Relaxed structures: Fm-3m Ar(100) on Fm-3m BaTe(100)

9 cells of Ar(100) on 5 of BaTe(100), with [01-1] along [01-3]; the film is strained by +1.1% and +1.1% in the plane and −1.4% along its normal. The learned potential PET-MAD placed the film on the substrate, for up to three pairs of terminations. DFT then relaxed up to 6 Å on each side of the interface, with the rest of the substrate held and the rest of the film rigid, and the same atoms of each slab alone.

The interface (Ar63Ba30Te30), relaxed in r2SCAN+rVV10:
123
Lattice="4.9642 9.9285 0 -9.9285 4.9642 0 0 0 51.2" pbc="T T F"
Te -9.924 4.969 6.892
Te -4.959 4.969 6.892
Te 0.005 4.969 6.892
Te -4.959 9.933 6.892
Te 0.005 9.933 6.892
Ba -2.476 2.485 6.971
Ba -7.44 7.449 6.971
Ba -2.476 7.449 6.971
Ba 2.488 7.449 6.971
Ba -2.476 12.414 6.971
Te -2.478 2.489 10.393
Ba -9.922 4.97 10.373
Ba -4.958 4.97 10.373
Ba 0.006 4.97 10.373
Te -7.443 7.453 10.393
Te -2.478 7.453 10.393
Te 2.486 7.453 10.393
Ba -4.958 9.934 10.373
Ba 0.007 9.934 10.373
Te -2.478 12.417 10.393
Te 0 0 13.895
Ba -2.482 2.482 13.895
Te -4.964 4.964 13.895
Te 0 4.964 13.895
Ba -7.446 7.446 13.895
Ba -2.482 7.446 13.895
Ba 2.482 7.446 13.895
Te -4.964 9.928 13.895
Te 0 9.928 13.895
Ba -2.482 12.411 13.895
Ba 0 0 17.405
Te -2.482 2.482 17.405
Ba -4.964 4.964 17.405
Ba 0 4.964 17.405
Te -7.446 7.446 17.405
Te -2.482 7.446 17.405
Te 2.482 7.446 17.405
Ba -4.964 9.928 17.405
Ba 0 9.928 17.405
Te -2.482 12.411 17.405
Ba -2.485 2.479 20.934
Te -4.967 4.961 20.919
Te -0.003 4.962 20.911
Ba -7.448 7.443 20.934
Ba -2.485 7.444 20.934
Ba 2.48 7.444 20.934
Te -4.967 9.927 20.919
Te -0.003 9.926 20.919
Te 4.962 9.926 20.919
Ba -2.485 12.408 20.937
Te -2.487 2.479 24.445
Ba -4.966 4.958 24.369
Ba -0.003 4.961 24.36
Te -7.45 7.442 24.445
Te -2.485 7.444 24.446
Te 2.48 7.443 24.445
Ba -4.969 9.927 24.367
Ba -0.006 9.924 24.368
Ba 4.963 9.926 24.369
Te -2.486 12.408 24.453
Ar -0.003 5 27.942
Ar -5.006 3.534 28.261
Ar -8.467 4.96 28.256
Ar -1.516 10.037 28.265
Ar -4.972 11.464 28.276
Ar -1.728 1.751 28.578
Ar -3.262 6.723 28.581
Ar -6.669 8.26 28.561
Ar 1.678 8.299 28.558
Ar -2.504 12.476 30.986
Ar 0.792 2.553 31.095
Ar -2.477 4.237 31.108
Ar -5.823 5.817 31.101
Ar 2.473 5.83 31.094
Ar -0.805 7.524 31.111
Ar 4.147 9.143 31.105
Ar -4.122 9.192 31.103
Ar 0.781 10.864 31.104
Ar -1.666 1.722 33.676
Ar -4.976 3.376 33.676
Ar -8.285 5.031 33.676
Ar -0.011 5.031 33.676
Ar -3.321 6.686 33.676
Ar -6.631 8.341 33.676
Ar 1.643 8.341 33.676
Ar -1.666 9.995 33.676
Ar -4.976 11.65 33.676
Ar 0.816 2.549 36.229
Ar -2.494 4.204 36.229
Ar -5.803 5.859 36.229
Ar 2.471 5.859 36.229
Ar -0.839 7.513 36.229
Ar -4.148 9.168 36.229
Ar 4.125 9.168 36.229
Ar 0.816 10.823 36.229
Ar -2.494 12.477 36.229
Ar -1.666 1.722 38.781
Ar -4.976 3.376 38.781
Ar -8.285 5.031 38.781
Ar -0.011 5.031 38.781
Ar -3.321 6.686 38.781
Ar -6.631 8.341 38.781
Ar 1.643 8.341 38.781
Ar -1.666 9.995 38.781
Ar -4.976 11.65 38.781
Ar 0.798 2.539 41.47
Ar -2.512 4.194 41.47
Ar -5.821 5.849 41.47
Ar 2.453 5.849 41.47
Ar -0.857 7.504 41.47
Ar -4.166 9.158 41.47
Ar 4.107 9.158 41.47
Ar 0.798 10.813 41.47
Ar -2.512 12.468 41.47
Ar -1.695 1.711 44.183
Ar -5.005 3.366 44.183
Ar -8.314 5.02 44.183
Ar -0.04 5.02 44.183
Ar -3.35 6.675 44.183
Ar -6.659 8.33 44.183
Ar 1.614 8.33 44.183
Ar -1.695 9.985 44.183
Ar -5.005 11.639 44.183

The strained slab of Fm-3m Ar(100) alone (Ar63), relaxed in r2SCAN+rVV10:
63
Lattice="4.9642 9.9285 0 -9.9285 4.9642 0 0 0 30.24" pbc="T T F"
Ar -1.665 1.73 7.165
Ar -4.974 3.385 7.165
Ar -8.284 5.04 7.165
Ar -0.01 5.04 7.165
Ar -3.319 6.695 7.165
Ar -6.629 8.349 7.165
Ar 1.645 8.349 7.165
Ar -1.665 10.004 7.165
Ar -4.974 11.659 7.165
Ar 0.828 2.559 9.879
Ar -2.481 4.214 9.879
Ar -5.791 5.869 9.879
Ar 2.483 5.869 9.879
Ar -0.826 7.523 9.879
Ar -4.136 9.178 9.879
Ar 4.138 9.178 9.879
Ar 0.828 10.833 9.879
Ar -2.481 12.488 9.879
Ar -1.635 1.741 12.568
Ar -4.945 3.396 12.568
Ar -8.254 5.05 12.568
Ar 0.02 5.05 12.568
Ar -3.29 6.705 12.568
Ar -6.599 8.36 12.568
Ar 1.674 8.36 12.568
Ar -1.635 10.014 12.568
Ar -4.945 11.669 12.568
Ar 0.847 2.568 15.121
Ar -2.462 4.223 15.121
Ar -5.772 5.878 15.121
Ar 2.502 5.878 15.121
Ar -0.808 7.532 15.121
Ar -4.117 9.187 15.121
Ar 4.156 9.187 15.121
Ar 0.847 10.842 15.121
Ar -2.463 12.497 15.121
Ar -1.635 1.741 17.673
Ar -4.945 3.396 17.673
Ar -8.254 5.05 17.673
Ar 0.02 5.05 17.673
Ar -3.29 6.705 17.673
Ar -6.599 8.36 17.673
Ar 1.674 8.36 17.673
Ar -1.635 10.014 17.673
Ar -4.945 11.669 17.673
Ar 0.829 2.558 20.362
Ar -2.481 4.213 20.362
Ar -5.79 5.868 20.362
Ar 2.484 5.868 20.362
Ar -0.826 7.523 20.362
Ar -4.135 9.177 20.362
Ar 4.138 9.177 20.362
Ar 0.829 10.832 20.362
Ar -2.481 12.487 20.362
Ar -1.664 1.73 23.075
Ar -4.974 3.385 23.075
Ar -8.283 5.039 23.075
Ar -0.009 5.039 23.075
Ar -3.319 6.694 23.075
Ar -6.628 8.349 23.075
Ar 1.646 8.349 23.075
Ar -1.664 10.004 23.075
Ar -4.973 11.658 23.075
